Relaxed structures from a DFT study of these cases:
- solid Ru(C4H6)(CO)3 (C4H6 has SMILES C=CC=C); molecular crystal, 4 formula units per primitive cell, hypothetical packing copied from the Fe analogue
- gaseous Ru(C4H6)(CO)3 (C4H6 has SMILES C=CC=C); 4 formula units per primitive cell, hypothetical packing copied from the Fe analogue

They can include metastable forms, forms that only their symmetry keeps from distorting, and reference structures, such as a clean host or a free molecule. Many lattices were held, and may come from another functional.

The crystal (Ru(C4H6)(CO)3), relaxed in rev-vdW-DF2 with the lattice free:
{"group": "Pnma", "cell": {"a": 11.443, "b": 11.009, "c": 6.377}, "sites": [["C", "4c", 0.0554, 0.25, 0.0843], ["C", "8d", 0.0054, 0.1247, 0.6727], ["C", "8d", 0.0914, 0.6855, 0.4244], ["C", "8d", 0.1672, 0.6231, 0.9699], ["H", "8d", 0.0024, 0.5269, 0.3027], ["H", "8d", 0.0946, 0.1562, 0.6445], ["H", "8d", 0.1687, 0.6361, 0.4771], ["O", "4c", 0.1406, 0.25, 0.1837], ["O", "8d", 0.2179, 0.5431, 0.8925], ["Ru", "4c", 0.0774, 0.75, 0.0966]]}

A free molecule (7 C, 6 H, 3 O and 1 Ru atoms), relaxed in rev-vdW-DF2:
17
pbc="F F F"
H -1.009 1.49 1.929
H -1.707 -0.152 1.511
H -0.811 -1.997 -1.521
H -1.625 -1.604 0.074
H -1.177 2.18 -0.486
H -1.076 0.399 -2.249
O 1.445 -2.096 2.201
O 2.411 2.333 0.961
O 2.591 -0.842 -2.181
C 1.184 -1.309 1.39
C 1.759 1.437 0.612
C 1.87 -0.524 -1.328
C -1.131 0.712 1.174
C -1.02 -1.243 -0.76
C -1.207 1.127 -0.198
C -1.15 0.118 -1.196
Ru 0.654 -0.029 0.067
